Relaxed structures: CuFeI4

In CuFeI4, one Fe atom in 6 was replaced by Mn or Ru. All runs used one cell of 36 atoms, in which the atoms and the lattice relaxed.

CuFeI4 (C2), spin-polarized, relaxed in HSE06 (VASP):
{"group": "C2", "cell": {"a": 9.107, "b": 11.417, "c": 6.437, "beta": 134.76}, "sites": [["Cu", "2a", 0, 0.0007, 0], ["Fe", "2b", 0, 0.7496, 0.5], ["I", "4c", 0.2232, 0.8744, 0.9644], ["I", "4c", 0.2427, 0.6254, 0.5178]]}

Mn substituting for Fe in CuFeI4 (C2), 1 in 6, spin-polarized, relaxed in r2SCAN (our DFT code):
{"group": "C2", "cell": {"a": 19.783, "b": 11.44, "c": 12.513, "beta": 108.49}, "sites": [["Cu", "4c", 0.0021, 0.9985, 0.2502], ["Cu", "4c", 0.1662, 0.499, 0.0829], ["Cu", "4c", 0.1667, 0.5029, 0.5884], ["Fe", "2a", 0, 0.7509, 0], ["Fe", "4c", 0.1662, 0.2522, 0.3339], ["Fe", "4c", 0.1667, 0.2484, 0.8334], ["I", "4c", 0.0788, 0.8766, 0.9176], ["I", "4c", 0.0813, 0.6242, 0.1576], ["I", "4c", 0.0829, 0.876, 0.4126], ["I", "4c", 0.0846, 0.1224, 0.676], ["I", "4c", 0.0848, 0.1276, 0.174], ["I", "4c", 0.0856, 0.6251, 0.6687], ["I", "4c", 0.0882, 0.3735, 0.9168], ["I", "4c", 0.0887, 0.3766, 0.4196], ["I", "4c", 0.2451, 0.3761, 0.2501], ["I", "4c", 0.2455, 0.3719, 0.7494], ["I", "4c", 0.2485, 0.1245, 0.49], ["I", "4c", 0.2488, 0.1241, 0.992], ["Mn", "2b", 0, 0.75, 0.5]]}

Mn substituting for Fe in CuFeI4 (C2), 1 in 6, spin-polarized, relaxed in PBEsol (our DFT code):
{"group": "C2", "cell": {"a": 19.105, "b": 11.202, "c": 12.036, "beta": 108.45}, "sites": [["Cu", "4c", 0.0012, 0.9967, 0.251], ["Cu", "4c", 0.166, 0.4989, 0.082], ["Cu", "4c", 0.1667, 0.5032, 0.5867], ["Fe", "2a", 0, 0.7517, 0], ["Fe", "4c", 0.1651, 0.2522, 0.3339], ["Fe", "4c", 0.1664, 0.2493, 0.8324], ["I", "4c", 0.0816, 0.6246, 0.1632], ["I", "4c", 0.0834, 0.876, 0.9195], ["I", "4c", 0.0836, 0.1267, 0.169], ["I", "4c", 0.0837, 0.3774, 0.418], ["I", "4c", 0.0837, 0.3751, 0.9128], ["I", "4c", 0.0847, 0.1218, 0.6699], ["I", "4c", 0.0861, 0.87, 0.4142], ["I", "4c", 0.0869, 0.631, 0.6735], ["I", "4c", 0.2475, 0.1244, 0.496], ["I", "4c", 0.2482, 0.3746, 0.2509], ["I", "4c", 0.2484, 0.1249, 0.9969], ["I", "4c", 0.2491, 0.3729, 0.7503], ["Mn", "2b", 0, 0.749, 0.5]]}

Mn substituting for Fe in CuFeI4 (C2), 1 in 6, spin-polarized, relaxed in HSE06 (VASP):
{"group": "C2", "cell": {"a": 20.509, "b": 11.266, "c": 13.045, "beta": 108.32}, "sites": [["Cu", "4c", 0.0025, 0.9951, 0.2499], ["Cu", "4c", 0.1662, 0.4981, 0.0832], ["Cu", "4c", 0.1679, 0.5046, 0.5884], ["Fe", "2a", 0, 0.7507, 0], ["Fe", "4c", 0.1649, 0.2526, 0.3339], ["Fe", "4c", 0.1661, 0.2474, 0.8325], ["I", "4c", 0.075, 0.8778, 0.9192], ["I", "4c", 0.0789, 0.8709, 0.4085], ["I", "4c", 0.0796, 0.6241, 0.1504], ["I", "4c", 0.0846, 0.1298, 0.1806], ["I", "4c", 0.0858, 0.1208, 0.6828], ["I", "4c", 0.0879, 0.6307, 0.6625], ["I", "4c", 0.0925, 0.38, 0.4197], ["I", "4c", 0.0926, 0.3738, 0.9164], ["I", "4c", 0.2401, 0.3758, 0.2506], ["I", "4c", 0.241, 0.372, 0.7487], ["I", "4c", 0.244, 0.1223, 0.4823], ["I", "4c", 0.2473, 0.1242, 0.984], ["Mn", "2b", 0, 0.7495, 0.5]]}

Ru substituting for Fe in CuFeI4 (C2), 1 in 6, spin-polarized, relaxed in r2SCAN (our DFT code) (doubtful: a missing or small moment may come from starting with too little spin, or none):
{"group": "C2", "cell": {"a": 19.86, "b": 11.286, "c": 12.538, "beta": 107.62}, "sites": [["Cu", "4c", 0.0023, 0.9937, 0.7458], ["Cu", "4c", 0.1646, 0.499, 0.082], ["Cu", "4c", 0.1671, 0.5075, 0.5888], ["Fe", "2a", 0, 0.7523, 0], ["Fe", "4c", 0.1636, 0.2527, 0.3378], ["Fe", "4c", 0.1676, 0.2491, 0.8324], ["I", "4c", 0.072, 0.8641, 0.4158], ["I", "4c", 0.0798, 0.6255, 0.1573], ["I", "4c", 0.08, 0.8787, 0.9191], ["I", "4c", 0.0833, 0.1231, 0.183], ["I", "4c", 0.0871, 0.3834, 0.4232], ["I", "4c", 0.0881, 0.3731, 0.9168], ["I", "4c", 0.0882, 0.1225, 0.6742], ["I", "4c", 0.0916, 0.6381, 0.6754], ["I", "4c", 0.2413, 0.3752, 0.2491], ["I", "4c", 0.2458, 0.125, 0.4919], ["I", "4c", 0.2461, 0.3762, 0.7489], ["I", "4c", 0.2486, 0.1243, 0.9904], ["Ru", "2b", 0, 0.7252, 0.5]]}

Ru substituting for Fe in CuFeI4 (C2), 1 in 6, spin-polarized, relaxed in PBEsol (our DFT code) (doubtful: a missing or small moment may come from starting with too little spin, or none):
{"group": "C2", "cell": {"a": 19.106, "b": 11.089, "c": 12.071, "beta": 107.76}, "sites": [["Cu", "4c", 0.0025, 0.9946, 0.2465], ["Cu", "4c", 0.1653, 0.4984, 0.5826], ["Cu", "4c", 0.167, 0.5077, 0.0882], ["Fe", "2b", 0, 0.7529, 0.5], ["Fe", "4c", 0.1634, 0.2531, 0.838], ["Fe", "4c", 0.1672, 0.2507, 0.3319], ["I", "4c", 0.0751, 0.8636, 0.9186], ["I", "4c", 0.0807, 0.6265, 0.6632], ["I", "4c", 0.0826, 0.3841, 0.9209], ["I", "4c", 0.0836, 0.3739, 0.4149], ["I", "4c", 0.0838, 0.1222, 0.6769], ["I", "4c", 0.0846, 0.8765, 0.4193], ["I", "4c", 0.0877, 0.1236, 0.1678], ["I", "4c", 0.0915, 0.6372, 0.1826], ["I", "4c", 0.2461, 0.3738, 0.7511], ["I", "4c", 0.2463, 0.1255, 0.9984], ["I", "4c", 0.248, 0.1246, 0.4954], ["I", "4c", 0.2497, 0.8765, 0.7499], ["Ru", "2a", 0, 0.7219, 0]]}

Ru substituting for Fe in CuFeI4 (C2), 1 in 6, spin-polarized, relaxed in HSE06 (VASP) (doubtful: a missing or small moment may come from starting with too little spin, or none):
{"group": "C2", "cell": {"a": 20.64, "b": 11.128, "c": 13.065, "beta": 107.15}, "sites": [["Cu", "4c", 0.005, 0.992, 0.746], ["Cu", "4c", 0.1638, 0.4982, 0.0818], ["Cu", "4c", 0.1686, 0.5096, 0.5891], ["Fe", "2a", 0, 0.7514, 0], ["Fe", "4c", 0.1626, 0.2525, 0.339], ["Fe", "4c", 0.1688, 0.2486, 0.8328], ["I", "4c", 0.0662, 0.862, 0.4138], ["I", "4c", 0.076, 0.8787, 0.9196], ["I", "4c", 0.0774, 0.6247, 0.15], ["I", "4c", 0.0835, 0.1228, 0.1932], ["I", "4c", 0.0919, 0.3843, 0.4265], ["I", "4c", 0.0923, 0.121, 0.682], ["I", "4c", 0.0924, 0.6458, 0.6668], ["I", "4c", 0.093, 0.3717, 0.9172], ["I", "4c", 0.2353, 0.3741, 0.2481], ["I", "4c", 0.2423, 0.3777, 0.7492], ["I", "4c", 0.243, 0.1254, 0.4853], ["I", "4c", 0.2478, 0.124, 0.983], ["Ru", "2b", 0, 0.7225, 0.5]]}
